Relaxed structures from a DFT study of interstitial C near the interface of SiO2 on the polar faces of 4H-SiC

They can include metastable forms and reference structures, such as a clean host or a free molecule. Learned potentials proposed many of the starting structures, and made any amorphous part.

A periodic cell (C92H8O63Si120, charge -1, net moment 1 μB), relaxed in r2SCAN:
283
Lattice="11.0972 0 0 -0.4268 11.089 0 -0.8096 0.6209 25.9901" pbc="T T T"
C 4.046 4.638 0.523
C 4.938 1.626 0.643
C 3.131 7.619 0.639
C 0.932 5.289 0.717
C 8.263 9.028 0.7
C 2.313 10.552 0.726
C 10.84 0.112 0.768
C 7.929 1.033 0.774
C 1.877 2.378 0.753
C 9.985 3.037 0.79
C 7.01 3.888 0.809
C 9.15 6.072 0.82
C 6.111 6.864 0.774
C 0.163 8.289 0.821
C 5.316 9.743 0.763
Si 3.625 2.901 1.218
Si 2.729 5.843 1.162
Si 5.721 5.142 1.303
Si 7.806 7.322 1.348
Si 1.879 8.814 1.341
Si 7.021 10.296 1.284
Si 4.046 11.01 1.311
Si 1.456 0.654 1.362
Si 6.579 2.175 1.376
Si 0.583 3.567 1.371
Si 8.712 4.318 1.394
Si -0.253 6.582 1.43
Si 4.844 8.059 1.39
Si 9.961 9.496 1.375
Si 9.617 1.353 1.501
C 2.728 5.832 3.135
C 3.609 2.887 3.163
C 5.71 5.1 3.222
C 7.86 7.316 3.247
C 1.889 8.803 3.238
C 7.02 10.3 3.211
C 4.032 11.017 3.219
C 1.461 0.659 3.253
C 9.588 1.379 3.34
C 6.577 2.146 3.262
C 0.603 3.598 3.261
C 8.721 4.352 3.273
C -0.238 6.565 3.292
C 4.846 8.053 3.274
C 9.985 9.517 3.267
Si 3.182 1.165 3.838
Si 2.326 4.114 3.816
Si 4.428 6.323 3.842
Si 1.481 7.065 3.848
Si 6.571 8.558 3.848
Si 6.157 0.417 3.86
Si 0.2 1.885 3.914
Si 8.284 2.627 3.895
Si 5.294 3.382 3.853
Si 10.431 4.837 3.89
Si 7.419 5.591 3.859
Si 9.564 7.798 3.888
Si 3.59 9.299 3.872
Si 0.605 10.02 3.877
Si 8.711 10.741 3.905
C 2.33 4.116 5.739
C 6.157 0.408 5.762
C 3.176 1.163 5.757
C 0.191 1.89 5.797
C 8.287 2.626 5.781
C 5.3 3.372 5.76
C 10.432 4.843 5.776
C 7.43 5.59 5.76
C 4.438 6.33 5.751
C 1.481 7.068 5.754
C 9.574 7.802 5.779
C 6.577 8.558 5.754
C 3.592 9.302 5.774
C 0.609 10.025 5.78
C 8.713 10.749 5.791
Si 1.473 0.662 6.401
Si 9.569 1.389 6.389
Si 6.574 2.13 6.382
Si 3.601 2.884 6.387
Si 0.629 3.622 6.382
Si 8.717 4.356 6.377
Si 5.717 5.103 6.37
Si 2.748 5.835 6.388
Si -0.227 6.573 6.374
Si 7.854 7.321 6.37
Si 4.87 8.06 6.376
Si 1.895 8.793 6.393
Si 10 9.526 6.402
Si 7.003 10.271 6.401
Si 4.025 11.021 6.394
C 1.472 0.667 8.298
C 9.57 1.389 8.268
C 6.573 2.124 8.271
C 3.604 2.881 8.294
C 0.635 3.625 8.267
C 8.723 4.355 8.261
C 5.718 5.108 8.259
C 2.748 5.838 8.292
C -0.222 6.578 8.257
C 7.854 7.33 8.251
C 4.876 8.061 8.278
C 1.897 8.794 8.29
C 10.003 9.532 8.293
C 7.006 10.278 8.299
C 4.026 11.019 8.297
Si 6.985 3.855 8.848
Si 9.154 6.112 8.837
Si 7.867 0.916 8.923
Si 4.875 1.65 8.946
Si 1.901 2.398 8.93
Si 10.031 3.105 8.858
Si 4.024 4.605 8.925
Si 1.043 5.344 8.919
Si 6.155 6.829 8.898
Si 3.179 7.563 8.924
Si 0.189 8.298 8.91
Si 8.288 9.044 8.912
Si 5.3 9.782 8.929
Si 2.323 10.52 8.922
Si -0.671 11.264 8.914
C 10.045 3.096 10.724
C 6.979 3.848 10.702
C 9.155 6.12 10.69
C 7.873 0.923 10.838
C 1.901 2.409 10.842
C 4.031 4.609 10.837
C 1.044 5.343 10.833
C 6.159 6.83 10.8
C 3.185 7.568 10.835
C 0.187 8.295 10.805
C 8.29 9.045 10.811
C 5.303 9.784 10.837
C 2.321 10.523 10.814
C -0.673 11.274 10.811
C 4.874 1.651 10.88
Si 8.726 4.354 11.116
Si 1.468 0.674 11.421
Si 5.765 5.092 11.402
Si -0.264 6.562 11.411
Si 7.875 7.3 11.403
Si 1.89 8.799 11.432
Si 10.008 9.543 11.409
Si 9.583 1.427 11.463
Si 6.6 2.164 11.463
Si 3.595 2.9 11.511
Si 0.599 3.623 11.467
Si 2.758 5.844 11.467
Si 4.895 8.061 11.476
Si 7.014 10.28 11.451
Si 4.016 10.998 11.488
C 8.735 4.34 12.842
C 1.476 0.677 13.279
C 5.811 5.082 13.285
C -0.29 6.536 13.317
C 7.895 7.273 13.303
C 1.872 8.798 13.31
C 10.012 9.561 13.281
C 7.017 10.282 13.341
C 9.584 1.456 13.446
C 6.616 2.178 13.399
C 0.563 3.629 13.425
C 2.779 5.861 13.376
C 4.914 8.058 13.423
C 4.016 10.981 13.411
C 3.579 2.921 13.479
Si 7.632 5.44 13.815
Si 8.352 2.881 13.9
Si 10.191 4.795 13.869
Si 4.551 6.302 13.938
Si 1.416 7.075 13.914
Si 9.591 7.818 13.866
Si 0.613 10.048 13.905
Si 8.725 10.783 13.941
Si 6.164 0.428 13.976
Si 3.162 1.146 13.978
Si 0.229 1.876 14.002
Si 5.344 3.414 13.979
Si 6.658 8.531 13.981
Si 3.551 9.22 14.048
Si 2.245 4.198 14.059
C 8.715 4.412 15.166
H 1.254 7.148 15.361
O 9.534 7.956 15.498
O 6.047 0.426 15.592
O 2.967 1.016 15.612
O 5.509 3.63 15.611
O 4.796 6.171 15.568
O 6.986 8.575 15.616
O 0.664 10.217 15.554
O 8.731 10.533 15.574
O 0.457 1.671 15.661
O 1.999 4.486 15.677
O 3.317 8.958 15.667
Si 8.485 9.024 16.146
Si 1.54 0.544 16.248
H 8.694 4.457 16.251
Si 5.193 4.922 16.537
H 10.45 1.837 16.993
Si 6.239 0.765 17.147
Si 2.407 5.145 17.111
O 2.453 6.761 17.103
Si 3.081 8.261 17.13
O 7.472 1.803 17.266
O 3.888 4.582 17.426
O 4.91 1.482 17.75
O 6.288 5.292 17.659
O 8.763 8.994 17.711
O 10.062 1.602 17.849
O 4.55 8.204 17.787
O 1.238 11.502 17.849
O 6.098 10.428 17.878
O 2.092 9.107 18.094
Si 8.651 2.189 18.309
O 1.507 4.598 18.335
O 8.74 3.811 18.464
Si 5.59 9.085 18.642
O 8.97 6.512 18.672
Si 8.399 8.009 18.938
O 6.786 8.072 19.03
Si 1.49 10.33 18.979
Si 4.579 2.232 19.155
O 3.022 2.634 19.282
Si 5.916 5.049 19.262
O 5.526 3.492 19.42
Si 8.739 5.099 19.451
O 8.254 1.455 19.686
Si 1.904 3.729 19.664
H 4.866 5.941 19.742
O 0.078 10.028 19.693
O 4.867 9.563 19.988
O 7.272 5.244 20.123
O 0.559 2.994 20.184
O 2.527 10.671 20.197
O 4.976 1.169 20.292
O 9.042 8.608 20.273
O 9.858 4.889 20.585
Si 4.085 10.771 20.699
Si 10.085 9.698 20.849
O 2.431 4.691 20.879
Si 8.698 1.21 21.215
Si -0.485 3.623 21.27
O 9.248 11.003 21.317
O 9.544 2.508 21.685
O 1.039 6.708 21.821
O 7.32 1.075 22.044
O -0.282 8.998 22.107
Si 1.664 5.256 22.211
O 4.596 10.688 22.236
O 0.416 4.216 22.488
Si 0.096 7.594 22.801
Si 5.706 11.618 23.014
O 9.862 6.72 23.157
O 2.546 5.424 23.534
O 5.267 1.634 23.772
O 8.732 4.452 24.121
O 3.596 7.899 24.057
O 0.903 7.835 24.179
O 6.628 8.312 24.235
O 2.115 10.025 24.22
O 6.492 10.871 24.177
O 2.731 1.551 24.341
O 9.571 1.98 24.296
O 4.234 3.779 24.297
O -0.007 11.474 24.299
O 5.099 6.176 24.449
O 8.854 10.241 24.403
Si 9.509 5.861 24.476
Si 3.761 5.279 24.624
H 4.205 10.358 24.573
Si 4.146 2.255 24.741
Si 2.279 8.498 24.747
Si 7.345 9.668 24.813
Si 5.116 7.876 24.879
Si 1.487 11.343 24.864
Si 9.606 11.624 24.889
Si 8.698 3.116 25.063
O -0.175 5.607 25.287
O 7.319 2.21 25.383
O 8.52 6.797 25.362
C 4.61 9.775 25.383
H 0.987 3.014 25.647
H 6.218 4.52 25.705
H -0.671 8.863 25.717

A periodic cell (C92H8O63Si120, charge +2), relaxed in HSE06:
283
Lattice="11.0972 0 0 -0.4268 11.089 0 -0.8096 0.6209 25.9901" pbc="T T T"
C 4.056 4.651 0.493
C 4.939 1.64 0.615
C 3.162 7.64 0.613
C 5.451 9.867 0.625
C 1.886 2.394 0.747
C 0.951 5.314 0.713
C 6.164 6.882 0.683
C 2.314 10.557 0.724
C 10.842 0.13 0.772
C 7.978 1.058 0.754
C 10.008 3.07 0.806
C 7.033 3.901 0.764
C 9.176 6.087 0.804
C 0.187 8.297 0.799
C 8.306 9.023 0.751
Si 3.621 2.916 1.233
Si 2.736 5.85 1.176
Si 5.733 5.129 1.294
Si 4.858 8.042 1.318
Si 4.003 11.072 1.325
Si 1.46 0.679 1.38
Si 6.602 2.19 1.357
Si 0.605 3.593 1.393
Si 8.735 4.336 1.401
Si -0.23 6.593 1.446
Si 7.86 7.312 1.392
Si 1.888 8.823 1.353
Si 10.021 9.513 1.408
Si 7.138 10.356 1.357
Si 9.646 1.394 1.528
C 3.628 2.906 3.146
C 2.751 5.852 3.111
C 1.478 0.673 3.248
C 6.598 2.162 3.228
C 5.732 5.124 3.182
C 7.877 7.327 3.247
C 4.889 8.105 3.174
C 1.91 8.813 3.224
C 7.049 10.321 3.214
C 4.059 11.027 3.188
C 9.611 1.399 3.346
C 0.625 3.618 3.259
C 8.737 4.37 3.261
C -0.221 6.581 3.288
C 10.011 9.531 3.268
Si 3.194 1.186 3.843
Si 5.313 3.398 3.845
Si 2.345 4.132 3.825
Si 4.449 6.347 3.813
Si 6.179 0.445 3.866
Si 0.223 1.907 3.931
Si 8.304 2.646 3.901
Si 10.449 4.851 3.9
Si 7.441 5.599 3.869
Si 1.497 7.078 3.856
Si 9.59 7.811 3.905
Si 6.602 8.577 3.852
Si 3.607 9.315 3.86
Si 0.63 10.035 3.893
Si 8.749 10.765 3.926
C 6.174 0.423 5.742
C 3.197 1.174 5.736
C 5.319 3.389 5.732
C 2.352 4.131 5.723
C 7.446 5.601 5.744
C 4.46 6.357 5.706
C 1.499 7.079 5.738
C 6.593 8.572 5.73
C 3.615 9.311 5.741
C 0.211 1.902 5.792
C 8.302 2.638 5.768
C 10.449 4.854 5.766
C 9.59 7.814 5.771
C 0.629 10.035 5.771
C 8.732 10.76 5.785
Si 1.492 0.673 6.406
Si 9.587 1.403 6.395
Si 6.59 2.145 6.381
Si 3.62 2.897 6.385
Si 0.648 3.635 6.386
Si 8.734 4.367 6.38
Si 5.734 5.119 6.361
Si 2.768 5.85 6.381
Si -0.21 6.582 6.378
Si 7.869 7.332 6.37
Si 4.889 8.075 6.374
Si 1.914 8.803 6.392
Si 10.019 9.536 6.411
Si 7.02 10.285 6.403
Si 4.044 11.031 6.392
C 8.736 4.362 8.245
C 5.729 5.117 8.233
C -0.205 6.586 8.242
C 7.866 7.338 8.234
C 1.488 0.675 8.285
C 9.583 1.396 8.255
C 6.585 2.13 8.252
C 3.62 2.887 8.274
C 0.652 3.633 8.253
C 2.766 5.846 8.269
C 4.891 8.069 8.257
C 1.915 8.801 8.272
C 10.018 9.54 8.281
C 7.018 10.285 8.282
C 4.04 11.024 8.277
Si 6.996 3.862 8.836
Si 9.168 6.12 8.827
Si 7.88 0.923 8.92
Si 4.888 1.655 8.941
Si 1.916 2.405 8.926
Si 10.047 3.111 8.852
Si 4.039 4.611 8.917
Si 1.06 5.35 8.913
Si 6.168 6.835 8.89
Si 3.194 7.569 8.918
Si 0.205 8.305 8.905
Si 8.302 9.051 8.908
Si 5.313 9.788 8.925
Si 2.338 10.526 8.918
Si -0.657 11.272 8.911
C 10.058 3.095 10.705
C 6.986 3.849 10.68
C 9.167 6.123 10.668
C 7.883 0.924 10.822
C 1.913 2.411 10.824
C 4.043 4.609 10.816
C 1.058 5.343 10.814
C 6.17 6.831 10.779
C 3.198 7.568 10.815
C 0.2 8.296 10.787
C 8.299 9.048 10.794
C 5.313 9.784 10.822
C 2.332 10.525 10.799
C -0.663 11.277 10.795
C 4.884 1.65 10.862
Si 8.736 4.356 11.092
Si 1.477 0.677 11.409
Si 5.775 5.093 11.389
Si -0.252 6.561 11.397
Si 7.887 7.3 11.388
Si 1.902 8.799 11.419
Si 10.018 9.544 11.396
Si 7.024 10.282 11.443
Si 9.591 1.427 11.456
Si 6.61 2.164 11.452
Si 3.606 2.901 11.499
Si 0.608 3.622 11.458
Si 2.77 5.843 11.454
Si 4.905 8.059 11.466
Si 4.026 10.998 11.482
C 8.742 4.335 12.812
C 1.478 0.677 13.264
C 5.821 5.078 13.266
C -0.281 6.528 13.292
C 7.905 7.266 13.278
C 1.883 8.792 13.29
C 10.02 9.556 13.261
C 7.022 10.278 13.33
C 9.585 1.45 13.426
C 6.624 2.173 13.38
C 0.567 3.623 13.406
C 2.788 5.855 13.354
C 4.923 8.05 13.403
C 4.021 10.976 13.403
C 3.586 2.919 13.454
Si 10.197 4.789 13.842
Si 7.642 5.434 13.789
Si 9.601 7.81 13.841
Si 8.359 2.879 13.871
Si 4.558 6.292 13.923
Si 1.425 7.067 13.892
Si 0.622 10.042 13.88
Si 8.732 10.771 13.93
Si 6.169 0.427 13.969
Si 3.164 1.146 13.96
Si 0.224 1.871 13.993
Si 5.352 3.41 13.957
Si 2.25 4.191 14.036
Si 6.668 8.521 13.958
Si 3.56 9.208 14.033
C 8.723 4.404 15.129
H 1.266 7.137 15.34
O 9.545 7.938 15.471
O 0.679 10.209 15.524
O 6.045 0.444 15.589
O 2.953 1.034 15.591
O 5.511 3.614 15.589
O 4.791 6.147 15.553
O 6.995 8.553 15.588
O 8.738 10.506 15.561
O 0.416 1.649 15.655
O 1.999 4.47 15.654
O 3.338 8.919 15.652
Si 8.491 8.993 16.12
Si 1.527 0.543 16.206
H 8.707 4.445 16.214
Si 5.181 4.896 16.516
H 10.378 1.702 17.146
Si 2.401 5.113 17.09
O 2.44 6.727 17.095
Si 3.069 8.223 17.105
Si 6.204 0.718 17.154
O 7.418 1.758 17.353
O 3.879 4.547 17.41
O 6.264 5.251 17.66
O 8.749 8.923 17.691
O 4.874 1.39 17.817
O 4.509 8.176 17.83
O 1.213 11.489 17.812
O 6.072 10.374 17.861
O 9.982 1.492 18.002
O 2.061 9.077 18.046
O 1.508 4.557 18.324
Si 8.576 2.13 18.406
O 8.7 3.745 18.541
Si 5.581 9.044 18.64
O 8.944 6.449 18.715
Si 8.387 7.957 18.924
Si 1.466 10.303 18.904
O 6.778 8.045 19.053
Si 4.549 2.197 19.182
Si 5.862 5.019 19.248
O 2.988 2.576 19.318
O 5.483 3.459 19.44
Si 8.674 5.052 19.495
Si 1.878 3.689 19.647
H 4.805 5.907 19.723
O 0.074 10.007 19.659
O 8.123 1.439 19.818
O 4.905 9.56 20.016
O 7.2 5.217 20.142
O 2.512 10.635 20.134
O 0.52 2.991 20.196
O 9.054 8.561 20.259
O 4.948 1.168 20.384
Si 4.041 10.74 20.645
O 9.755 4.826 20.672
Si 10.094 9.657 20.797
O 2.422 4.64 20.879
Si 8.705 1.131 21.273
Si -0.523 3.579 21.291
O 9.247 10.939 21.319
O 1.005 6.672 21.735
O 9.545 2.425 21.755
O -0.247 9.006 22.083
Si 1.626 5.233 22.155
O 4.49 10.65 22.249
O 7.392 0.848 22.285
O 0.4 4.198 22.498
Si 0.148 7.6 22.733
Si 5.973 0.554 22.929
O 9.905 6.794 23.197
O 2.499 5.534 23.497
O 5.226 1.67 23.768
O 1.089 7.816 24.052
O 4.053 3.728 24.202
O 8.737 4.509 24.154
O 2.645 1.513 24.329
O 9.756 2.115 24.343
O 5.037 6.03 24.286
O 3.902 8.251 24.293
O 6.588 8.384 24.257
O 2.184 10.047 24.259
O 8.511 10.55 24.324
O -0.096 11.267 24.332
Si 9.527 5.915 24.483
O 5.889 10.715 24.541
Si 3.636 5.206 24.591
H 3.885 10.619 24.575
Si 4.038 2.244 24.724
Si 2.351 8.514 24.748
Si 5.281 7.533 24.812
Si 9.994 0.622 24.909
Si 7.322 9.667 24.943
Si 1.412 11.309 24.872
Si 8.771 3.169 25.082
C 4.734 10.59 25.243
O -0.169 5.686 25.306
O 7.457 2.116 25.361
O 8.496 6.838 25.357
H 0.984 3.033 25.644
H 6.256 4.514 25.66
H -0.646 8.877 25.695

A periodic cell (C92H8O63Si120, charge +2), relaxed in HSE06:
283
Lattice="11.0972 0 0 -0.4268 11.089 0 -0.8096 0.6209 25.9901" pbc="T T T"
C 4.055 4.651 0.492
C 4.939 1.64 0.614
C 3.161 7.64 0.612
C 5.45 9.867 0.624
C 1.885 2.394 0.746
C 0.95 5.314 0.712
C 6.164 6.882 0.682
C 8.305 9.024 0.749
C 2.314 10.557 0.722
C 10.842 0.13 0.771
C 7.978 1.059 0.753
C 10.007 3.07 0.804
C 7.032 3.901 0.762
C 9.175 6.087 0.802
C 0.187 8.297 0.798
Si 3.62 2.916 1.232
Si 2.736 5.85 1.175
Si 5.732 5.129 1.293
Si 4.857 8.042 1.317
Si 4.002 11.072 1.324
Si 1.459 0.679 1.379
Si 6.601 2.19 1.355
Si 0.605 3.593 1.391
Si 8.734 4.336 1.399
Si -0.231 6.593 1.445
Si 7.859 7.312 1.391
Si 1.888 8.824 1.352
Si 10.021 9.514 1.407
Si 7.137 10.356 1.356
Si 9.645 1.394 1.526
C 3.628 2.906 3.144
C 2.751 5.852 3.11
C 1.477 0.674 3.246
C 6.597 2.162 3.227
C 5.731 5.124 3.18
C 7.876 7.327 3.245
C 4.889 8.105 3.173
C 1.909 8.813 3.222
C 7.048 10.321 3.212
C 4.058 11.028 3.187
C 9.611 1.399 3.344
C 0.624 3.618 3.258
C 8.736 4.37 3.26
C -0.222 6.581 3.287
C 10.01 9.531 3.267
Si 3.193 1.186 3.841
Si 5.312 3.398 3.844
Si 2.344 4.132 3.824
Si 4.449 6.347 3.812
Si 6.179 0.445 3.864
Si 0.222 1.907 3.93
Si 8.304 2.646 3.9
Si 10.449 4.852 3.899
Si 7.44 5.599 3.868
Si 1.497 7.078 3.855
Si 9.589 7.811 3.904
Si 6.601 8.577 3.85
Si 3.606 9.316 3.859
Si 0.629 10.036 3.891
Si 8.748 10.765 3.925
C 6.173 0.423 5.74
C 3.196 1.174 5.735
C 5.318 3.389 5.731
C 2.351 4.131 5.722
C 7.445 5.602 5.742
C 4.459 6.357 5.705
C 1.498 7.079 5.737
C 6.592 8.572 5.729
C 3.615 9.312 5.74
C 0.211 1.902 5.791
C 8.301 2.638 5.766
C 10.448 4.854 5.765
C 9.589 7.814 5.77
C 0.629 10.035 5.769
C 8.731 10.76 5.784
Si 1.491 0.673 6.405
Si 9.586 1.404 6.394
Si 6.59 2.146 6.38
Si 3.62 2.897 6.384
Si 0.647 3.635 6.385
Si 8.733 4.367 6.379
Si 5.733 5.119 6.36
Si 2.768 5.85 6.38
Si -0.211 6.583 6.377
Si 7.869 7.332 6.369
Si 4.888 8.075 6.373
Si 1.914 8.803 6.391
Si 10.018 9.536 6.41
Si 7.019 10.285 6.402
Si 4.043 11.031 6.391
C 8.736 4.362 8.244
C 5.729 5.117 8.232
C -0.206 6.586 8.241
C 7.866 7.338 8.232
C 1.488 0.675 8.284
C 9.583 1.396 8.253
C 6.585 2.13 8.251
C 3.619 2.887 8.273
C 0.652 3.633 8.251
C 2.766 5.846 8.268
C 4.89 8.069 8.256
C 1.914 8.801 8.27
C 10.018 9.54 8.28
C 7.018 10.285 8.28
C 4.04 11.024 8.276
Si 6.995 3.862 8.834
Si 9.168 6.12 8.826
Si 7.879 0.923 8.918
Si 4.887 1.655 8.94
Si 1.916 2.405 8.925
Si 10.046 3.111 8.851
Si 4.038 4.611 8.915
Si 1.059 5.35 8.912
Si 6.168 6.835 8.889
Si 3.194 7.569 8.917
Si 0.204 8.305 8.904
Si 8.301 9.051 8.906
Si 5.313 9.788 8.924
Si 2.338 10.526 8.916
Si -0.657 11.271 8.91
C 10.057 3.095 10.704
C 6.986 3.849 10.678
C 9.167 6.123 10.667
C 7.882 0.924 10.82
C 1.912 2.411 10.823
C 4.042 4.609 10.814
C 1.057 5.343 10.812
C 6.169 6.831 10.778
C 3.197 7.568 10.814
C 0.199 8.296 10.786
C 8.299 9.048 10.793
C 5.312 9.784 10.821
C 2.332 10.525 10.798
C -0.663 11.277 10.794
C 4.884 1.65 10.861
Si 8.736 4.355 11.09
Si 1.476 0.677 11.408
Si 5.775 5.093 11.388
Si -0.253 6.561 11.396
Si 7.886 7.3 11.387
Si 1.902 8.799 11.418
Si 10.018 9.544 11.395
Si 7.023 10.281 11.442
Si 9.591 1.427 11.455
Si 6.609 2.164 11.451
Si 3.605 2.901 11.498
Si 0.608 3.622 11.456
Si 2.769 5.843 11.452
Si 4.905 8.059 11.464
Si 4.025 10.998 11.481
C 8.742 4.335 12.811
C 1.478 0.677 13.262
C 5.821 5.078 13.265
C -0.281 6.528 13.291
C 7.904 7.266 13.277
C 1.882 8.792 13.289
C 10.019 9.556 13.26
C 7.021 10.278 13.329
C 9.584 1.449 13.425
C 6.623 2.173 13.379
C 0.566 3.623 13.404
C 2.788 5.855 13.353
C 4.923 8.049 13.402
C 4.021 10.976 13.402
C 3.586 2.919 13.453
Si 10.196 4.789 13.841
Si 7.642 5.433 13.788
Si 9.6 7.81 13.84
Si 8.359 2.879 13.87
Si 4.558 6.292 13.921
Si 1.424 7.067 13.891
Si 0.622 10.042 13.879
Si 8.732 10.771 13.929
Si 6.169 0.427 13.968
Si 3.163 1.146 13.958
Si 0.224 1.871 13.992
Si 5.351 3.41 13.956
Si 2.249 4.191 14.035
Si 6.667 8.521 13.957
Si 3.559 9.208 14.032
C 8.723 4.403 15.128
H 1.266 7.136 15.339
O 9.544 7.938 15.47
O 0.678 10.209 15.522
O 6.045 0.444 15.588
O 2.952 1.034 15.59
O 5.51 3.613 15.588
O 4.791 6.147 15.552
O 6.994 8.553 15.587
O 8.737 10.505 15.56
O 0.415 1.649 15.654
O 1.998 4.47 15.652
O 3.337 8.919 15.651
Si 8.49 8.993 16.119
Si 1.526 0.543 16.205
H 8.708 4.444 16.213
Si 5.181 4.896 16.515
H 10.374 1.698 17.14
Si 2.4 5.113 17.088
O 2.439 6.727 17.093
Si 3.068 8.223 17.103
Si 6.202 0.718 17.153
O 7.416 1.759 17.353
O 3.878 4.547 17.409
O 6.263 5.251 17.659
O 8.747 8.922 17.69
O 4.872 1.389 17.816
O 4.508 8.175 17.829
O 1.213 11.489 17.811
O 6.07 10.374 17.86
O 9.98 1.491 17.997
O 2.061 9.077 18.045
O 1.507 4.558 18.323
Si 8.575 2.129 18.404
O 8.701 3.744 18.54
Si 5.58 9.044 18.64
O 8.943 6.449 18.714
Si 8.386 7.957 18.923
Si 1.465 10.303 18.902
O 6.776 8.045 19.053
Si 4.547 2.197 19.18
Si 5.861 5.018 19.247
O 2.987 2.576 19.316
O 5.482 3.459 19.437
Si 8.673 5.051 19.494
Si 1.877 3.689 19.645
H 4.805 5.907 19.722
O 0.072 10.006 19.656
O 8.123 1.438 19.816
O 4.902 9.56 20.015
O 7.199 5.215 20.14
O 2.51 10.635 20.133
O 0.519 2.992 20.194
O 9.052 8.561 20.258
O 4.946 1.167 20.382
Si 4.039 10.74 20.644
O 9.754 4.826 20.671
Si 10.093 9.657 20.795
O 2.422 4.64 20.878
Si 8.704 1.131 21.271
Si -0.524 3.579 21.29
O 9.247 10.94 21.318
O 1.004 6.672 21.733
O 9.543 2.425 21.753
O -0.247 9.006 22.08
Si 1.626 5.233 22.154
O 4.489 10.65 22.248
O 7.391 0.848 22.283
O 0.399 4.198 22.497
Si 0.147 7.6 22.732
Si 5.972 0.555 22.927
O 9.905 6.795 23.195
O 2.499 5.534 23.495
O 5.226 1.671 23.765
O 1.089 7.816 24.051
O 4.052 3.728 24.201
O 8.736 4.51 24.153
O 2.645 1.513 24.328
O 9.756 2.116 24.342
O 5.036 6.031 24.284
O 3.902 8.252 24.292
O 6.588 8.385 24.255
O 2.184 10.047 24.257
O 8.511 10.55 24.322
O -0.096 11.268 24.33
Si 9.527 5.915 24.481
O 5.887 10.715 24.54
Si 3.636 5.206 24.59
H 3.883 10.622 24.574
Si 4.038 2.245 24.723
Si 2.35 8.514 24.746
Si 5.28 7.533 24.81
Si 9.994 0.623 24.907
Si 7.322 9.667 24.942
Si 1.411 11.309 24.871
Si 8.77 3.17 25.081
C 4.733 10.591 25.242
O -0.17 5.687 25.305
O 7.456 2.116 25.36
O 8.496 6.838 25.356
H 0.984 3.033 25.642
H 6.255 4.514 25.658
H -0.646 8.877 25.694
